Relaxed structures from a DFT study of the etch step (*N)2GeF2 + HCl(g) → (*N)GeClF2 + *NH (HCl breaking the Ge-N back bond; once the site has reacted with 1 HF; Ge in place of the reacting Si atom; the site also has a dative bond to *NH2) on β-Si3N4(0001) with 6.0 NH2 and 6.0 NH per nm²

They can include metastable forms, forms that only their symmetry keeps from distorting, and reference structures, such as a clean host or a free molecule. Many lattices were held, and may come from another functional. Learned potentials proposed many of the starting structures, and made any amorphous part.

A slab (1 Cl, 2 F, 1 Ge, 45 H, 68 N and 44 Si atoms), relaxed in r2SCAN+rVV10 with the first 60 atoms held:
161
Lattice="13.1581 0 0 -6.5791 11.3953 0 0 0 25" pbc="T T F"
H 10.907 0.976 6
H 6.859 1.361 6
H 1.971 1.461 6
H 4.328 4.775 6
H 0.28 5.159 6
H 8.55 5.26 6
H -2.251 8.573 6
H 6.859 8.958 6
H 1.971 9.058 6
H 4.546 1.866 6.36
H -0.657 2.727 6.36
H 9.268 3.005 6.359
H -2.033 5.664 6.36
H 5.922 6.525 6.36
H 2.69 6.803 6.359
H 4.546 9.463 6.36
H -0.657 10.323 6.36
H -3.89 10.602 6.359
N 8.772 0 7.197
Si 10.487 0.212 7.197
Si 7.731 1.378 7.197
Si 1.52 2.207 7.197
N -0.203 2.392 7.197
N 4.609 2.426 7.197
N 8.752 2.779 7.197
N 2.193 3.798 7.197
Si 3.908 4.011 7.197
Si 1.152 5.177 7.197
Si 8.099 6.006 7.197
N -1.97 6.225 7.197
N 6.376 6.19 7.197
N 2.173 6.577 7.197
N -4.386 7.597 7.197
Si -2.672 7.809 7.197
Si 7.731 8.975 7.197
Si 1.52 9.804 7.197
N -0.203 9.989 7.197
N 4.609 10.023 7.197
N -4.406 10.375 7.197
N 4.386 0 8.649
N 10.985 1.02 8.649
N 1.97 1.372 8.649
N 6.782 1.406 8.649
Si 5.059 1.591 8.649
Si -1.152 2.42 8.649
Si 9.251 3.586 8.649
N -2.193 3.798 8.649
N 4.406 4.818 8.649
N 0.203 5.205 8.649
N 8.549 5.171 8.649
Si -1.52 5.39 8.649
Si 5.427 6.218 8.649
Si 2.672 7.384 8.649
N 4.386 7.597 8.649
N -2.173 8.617 8.649
N 1.97 8.969 8.649
N 6.782 9.003 8.649
Si 5.059 9.188 8.649
Si -1.152 10.017 8.649
Si -3.908 11.183 8.649
N 8.788 0.005 10.14
Si 10.51 0.204 10.116
Si 7.743 1.387 10.099
Si 1.51 2.202 10.104
N -0.219 2.396 10.122
N 4.632 2.425 10.086
N 8.763 2.788 10.093
Si 3.912 4.001 10.11
Si 1.157 5.185 10.111
Si 8.073 6.003 10.1
N -1.956 6.228 10.079
N 6.346 6.165 10.102
N 2.176 6.588 10.09
N 8.766 7.586 10.114
Si -2.675 7.805 10.098
Si 7.736 8.973 10.097
Si 1.513 9.807 10.102
N -0.209 9.987 10.09
N 4.625 10.014 10.097
N -4.392 10.366 10.09
N 2.19 3.792 10.156
N 2.013 1.34 11.495
Si 5.092 1.586 11.535
Si 9.228 3.617 11.544
Si -1.515 5.417 11.537
Si 2.681 7.404 11.54
N -2.188 8.613 11.544
N 6.797 8.99 11.544
Si 5.089 9.17 11.548
Si -3.874 11.157 11.545
N 4.419 -0.001 11.624
N 11.029 1 11.6
N 6.808 1.426 11.556
Si -1.189 2.447 11.554
N 10.943 3.83 11.597
N 4.358 4.797 11.587
N 0.211 5.21 11.572
N 8.512 5.178 11.552
Si 5.4 6.185 11.569
N 4.393 7.591 11.631
N 1.959 8.972 11.552
Si -1.155 9.994 11.551
H 2.565 1.985 12.058
N 4.491 2.446 12.879
N 8.755 2.725 12.923
N 6.41 6.201 12.946
N -2.052 6.277 12.895
N 2.218 6.515 12.913
N -0.151 9.997 12.932
N 4.57 10.025 12.932
N -4.362 10.3 12.932
Si 10.468 0.179 13.04
Si 7.725 1.365 13.023
Si 8.107 6.019 13.015
Si -2.707 7.85 13.029
Si 7.725 8.973 13.015
Si 1.538 9.792 13.022
Si 3.847 4.018 13.071
Si 1.121 5.232 13.061
N 8.752 7.605 13.137
N -0.428 2.656 13.18
N 2.185 11.392 13.173
N 2.114 3.826 13.372
H -0.66 3.62 13.461
H -2.394 5.651 13.621
H 2.948 6.502 13.625
H 6.069 6.875 13.633
H 4.192 9.383 13.629
H -0.517 10.64 13.633
H 4.275 1.823 13.654
H 9.336 2.944 13.723
H -1.098 2.111 13.784
H -4.394 10.894 13.754
Ge 1.265 2.412 14.235
F 0.727 0.71 14.292
N 6.733 1.327 14.425
N 8.667 5.195 14.432
N 0.082 5.35 14.408
N 6.747 8.918 14.431
N 2.104 8.968 14.425
N 10.998 0.948 14.503
N 4.365 4.894 14.455
H 5.35 5.102 14.548
H -0.577 6.109 14.481
N -2.177 8.501 14.525
H 6.067 2.06 14.624
H 1.775 8.028 14.599
H -1.195 8.747 14.559
H 6.132 9.701 14.598
H 8.166 4.365 14.721
H -2.716 9.275 14.892
H 11.839 0.603 14.952
H 10.3 1.192 15.19
H 8.816 5.81 15.223
H 7.12 0.932 15.269
H 3.962 4.566 15.324
H 0.341 4.944 15.295
H 7.269 8.692 15.269
H 2.115 9.516 15.275
Cl 3.04 1.67 15.486
F 0.437 2.963 15.686

A slab (1 Cl, 2 F, 1 Ge, 45 H, 68 N and 44 Si atoms), relaxed in r2SCAN+rVV10 with the first 60 atoms held:
161
Lattice="13.1581 0 0 -6.5791 11.3953 0 0 0 25" pbc="T T F"
H 10.907 0.976 6
H 6.859 1.361 6
H 1.971 1.461 6
H 4.328 4.775 6
H 0.28 5.159 6
H 8.55 5.26 6
H -2.251 8.573 6
H 6.859 8.958 6
H 1.971 9.058 6
H 4.546 1.866 6.36
H -0.657 2.727 6.36
H 9.269 3.005 6.359
H -2.033 5.664 6.36
H 5.922 6.525 6.36
H 2.689 6.803 6.359
H 4.546 9.463 6.36
H -0.657 10.323 6.36
H -3.89 10.602 6.359
N 8.772 0 7.197
Si 10.487 0.212 7.197
Si 7.731 1.379 7.197
Si 1.52 2.207 7.197
N -0.203 2.392 7.197
N 4.609 2.426 7.197
N 8.752 2.779 7.197
N 2.193 3.798 7.197
Si 3.908 4.011 7.197
Si 1.152 5.177 7.197
Si 8.099 6.006 7.197
N -1.97 6.225 7.197
N 6.376 6.191 7.197
N 2.173 6.577 7.197
N -4.386 7.597 7.197
Si -2.672 7.809 7.197
Si 7.731 8.975 7.197
Si 1.52 9.804 7.197
N -0.203 9.989 7.197
N 4.609 10.023 7.197
N -4.406 10.375 7.197
N 4.386 0 8.649
N 10.985 1.02 8.649
N 1.97 1.372 8.649
N 6.783 1.406 8.649
Si 5.059 1.591 8.649
Si -1.152 2.42 8.649
Si 9.251 3.586 8.649
N -2.193 3.799 8.649
N 4.406 4.818 8.649
N 0.203 5.205 8.649
N 8.549 5.171 8.649
Si -1.52 5.389 8.649
Si 5.427 6.218 8.649
Si 2.672 7.384 8.649
N 4.386 7.597 8.649
N -2.173 8.617 8.649
N 1.97 8.969 8.649
N 6.782 9.003 8.649
Si 5.059 9.188 8.649
Si -1.152 10.017 8.649
Si -3.908 11.183 8.649
N 8.772 0.002 10.12
Si 10.491 0.197 10.099
Si 7.739 1.391 10.1
Si 1.509 2.214 10.094
N -0.219 2.401 10.097
N 4.633 2.416 10.095
N 8.761 2.794 10.096
Si 3.927 3.996 10.116
Si 1.167 5.187 10.091
Si 8.085 6.007 10.099
N -1.952 6.212 10.098
N 6.357 6.184 10.093
N 2.177 6.595 10.099
N -4.384 7.593 10.126
Si -2.664 7.798 10.103
Si 7.74 8.984 10.102
Si 1.507 9.81 10.097
N -0.215 9.985 10.091
N 4.62 10.008 10.096
N -4.391 10.377 10.093
N 2.202 3.804 10.163
N 2.014 1.351 11.464
N 0.22 5.187 11.545
N 8.551 5.184 11.549
N 10.975 1.003 11.554
N 6.796 1.418 11.551
Si 5.076 1.568 11.55
Si -1.169 2.405 11.55
Si 9.244 3.604 11.556
N 4.412 4.797 11.582
Si -1.507 5.385 11.559
Si 5.419 6.211 11.559
Si 2.661 7.418 11.556
N -2.157 8.593 11.555
N 1.958 8.986 11.552
N 6.805 9.018 11.559
Si 5.086 9.184 11.558
Si -1.15 9.992 11.558
Si -3.895 11.182 11.554
N -2.193 3.799 11.662
N 4.381 7.597 11.655
N -2.176 11.374 11.652
H 2.248 1.985 12.227
N 4.546 2.424 12.924
N 8.739 2.731 12.936
N 6.461 6.259 12.904
N -0.151 9.989 12.943
N 4.58 10.057 12.936
Si 10.462 0.215 13.015
Si 7.71 1.365 13.019
H 0.438 1.646 13.045
N -0.207 2.428 12.972
Si 1.175 5.149 12.962
Si 8.144 6.036 13.003
N -1.98 6.255 12.954
N 2.125 6.564 12.951
Si -2.651 7.837 13.033
Si 7.737 8.982 13.03
Si 1.541 9.806 13.022
N -4.432 10.377 12.962
Si 4 4.028 13.089
N 8.759 0.005 13.16
N -4.356 7.621 13.173
N 2.289 3.913 13.414
H 9.472 2.732 13.643
H -2.441 5.643 13.63
H 2.905 6.488 13.608
H 6.104 6.905 13.609
H 4.192 9.425 13.636
H -0.508 10.653 13.631
H 4.21 1.82 13.669
H -3.732 10.401 13.701
H -0.831 2.41 13.773
N 6.723 1.289 14.429
H -0.671 4.554 14.415
N 4.589 4.921 14.427
N 8.696 5.195 14.413
N -2.222 8.731 14.44
N 6.736 8.871 14.433
N 2.135 9.007 14.431
N 10.871 1.055 14.476
N 0.258 4.953 14.499
H 5.579 5.106 14.486
H 6.064 2.028 14.628
H 8.342 4.258 14.557
H 1.854 8.058 14.624
H -1.246 8.917 14.619
H 6.095 9.636 14.598
H 11.795 0.958 14.878
Ge 1.744 3.566 15.135
H 0.185 5.784 15.08
H 10.186 0.923 15.209
H 7.176 0.963 15.271
H 4.175 4.761 15.336
H 8.636 5.738 15.265
H -2.714 8.469 15.283
H 7.242 8.647 15.281
H 2.168 9.567 15.272
F 3.063 2.416 15.492
Cl 0.287 2.353 16.205
F 2.279 4.776 16.29

A slab (1 Cl, 2 F, 1 Ge, 45 H, 68 N and 44 Si atoms), relaxed in r2SCAN+rVV10 with the first 60 atoms held:
161
Lattice="13.1581 0 0 -6.5791 11.3953 0 0 0 25" pbc="T T F"
H 10.907 0.976 6
H 6.859 1.361 6
H 1.971 1.461 6
H 4.328 4.775 6
H 0.28 5.159 6
H 8.55 5.26 6
H -2.251 8.573 6
H 6.859 8.958 6
H 1.971 9.058 6
H 4.546 1.866 6.36
H -0.657 2.727 6.36
H 9.269 3.005 6.359
H -2.033 5.664 6.36
H 5.922 6.525 6.36
H 2.689 6.803 6.359
H 4.546 9.463 6.36
H -0.657 10.323 6.36
H -3.89 10.602 6.359
N 8.772 0 7.197
Si 10.487 0.212 7.197
Si 7.731 1.379 7.197
Si 1.52 2.207 7.197
N -0.203 2.392 7.197
N 4.609 2.426 7.197
N 8.752 2.779 7.197
N 2.193 3.798 7.197
Si 3.908 4.011 7.197
Si 1.152 5.177 7.197
Si 8.099 6.006 7.197
N -1.97 6.225 7.197
N 6.376 6.191 7.197
N 2.173 6.577 7.197
N -4.386 7.597 7.197
Si -2.672 7.809 7.197
Si 7.731 8.975 7.197
Si 1.52 9.804 7.197
N -0.203 9.989 7.197
N 4.609 10.023 7.197
N -4.406 10.375 7.197
N 4.386 0 8.649
N 10.985 1.02 8.649
N 1.97 1.372 8.649
N 6.783 1.406 8.649
Si 5.059 1.591 8.649
Si -1.152 2.42 8.649
Si 9.251 3.586 8.649
N -2.193 3.799 8.649
N 4.406 4.818 8.649
N 0.203 5.205 8.649
N 8.549 5.171 8.649
Si -1.52 5.389 8.649
Si 5.427 6.218 8.649
Si 2.672 7.384 8.649
N 4.386 7.597 8.649
N -2.173 8.617 8.649
N 1.97 8.969 8.649
N 6.782 9.003 8.649
Si 5.059 9.188 8.649
Si -1.152 10.017 8.649
Si -3.908 11.183 8.649
N 8.772 0.009 10.124
Si 10.492 0.201 10.103
Si 7.736 1.397 10.104
Si 1.51 2.21 10.088
N -0.216 2.405 10.087
N 4.639 2.42 10.095
N 8.763 2.797 10.097
Si 3.928 3.996 10.116
Si 1.168 5.183 10.093
Si 8.084 6.002 10.102
N -1.946 6.215 10.099
N 6.354 6.179 10.096
N 2.173 6.598 10.106
N 8.772 7.589 10.127
Si -2.666 7.799 10.103
Si 7.738 8.979 10.101
Si 1.51 9.816 10.097
N -0.212 9.983 10.09
N 4.618 10.011 10.096
N -4.385 10.364 10.086
N 2.202 3.802 10.166
N 2.057 1.339 11.43
Si -3.881 11.166 11.541
N 10.979 1.006 11.557
N 6.791 1.424 11.556
Si 5.071 1.569 11.551
Si -1.162 2.395 11.551
Si 9.252 3.601 11.562
N 4.395 4.804 11.587
N 0.224 5.169 11.559
N 8.557 5.182 11.551
Si -1.51 5.386 11.56
Si 5.416 6.214 11.563
Si 2.664 7.433 11.556
N -2.159 8.596 11.553
N 1.961 8.997 11.553
N 6.803 9.023 11.559
Si 5.083 9.197 11.566
Si -1.141 9.989 11.559
N -2.178 3.797 11.659
N 4.382 7.604 11.66
N -2.166 11.369 11.654
H 2.323 1.942 12.203
N 4.5 2.425 12.916
N 8.741 2.735 12.939
H 0.695 2.774 12.887
N -1.976 6.263 12.95
N 6.463 6.265 12.904
N -0.148 9.983 12.946
N 4.572 10.076 12.941
Si 10.458 0.245 13.03
Si 7.711 1.372 13.023
N -0.175 2.254 12.951
Si 1.161 5.218 12.986
Si 8.149 6.036 13.005
N 2.12 6.608 12.972
Si -2.654 7.841 13.032
Si 7.736 8.986 13.029
Si 1.546 9.811 13.03
N -4.433 10.381 12.956
H 0.144 1.29 13.054
Si 3.965 4.034 13.089
N 8.758 0.008 13.172
N -4.359 7.625 13.17
N 2.238 3.936 13.441
H 9.502 2.657 13.62
H -2.419 5.65 13.637
H 2.895 6.532 13.636
H 6.118 6.931 13.598
H 4.196 9.441 13.646
H -0.506 10.65 13.632
H 4.21 1.818 13.677
H -3.735 10.408 13.698
H -0.627 4.326 14.296
N 10.849 1.175 14.419
N 6.704 1.297 14.422
N 4.566 4.942 14.411
H 5.552 5.157 14.406
N 8.712 5.2 14.409
N -2.225 8.731 14.441
N 6.734 8.883 14.431
N 2.135 9.025 14.448
H 8.409 4.243 14.534
N 0.181 4.926 14.467
H 11.761 1.59 14.555
H 6.068 2.059 14.616
H -1.251 8.923 14.624
H 6.11 9.66 14.602
H 1.838 8.089 14.676
H -0.125 5.724 15.014
Ge 1.74 3.694 15.216
H 10.43 0.88 15.291
H 7.176 1.005 15.268
H 4.24 4.708 15.339
H 8.638 5.725 15.271
H -2.724 8.477 15.283
H 7.237 8.644 15.277
H 2.176 9.61 15.272
F 3.137 2.661 15.622
Cl 0.349 2.419 16.272
F 2.201 5.007 16.276
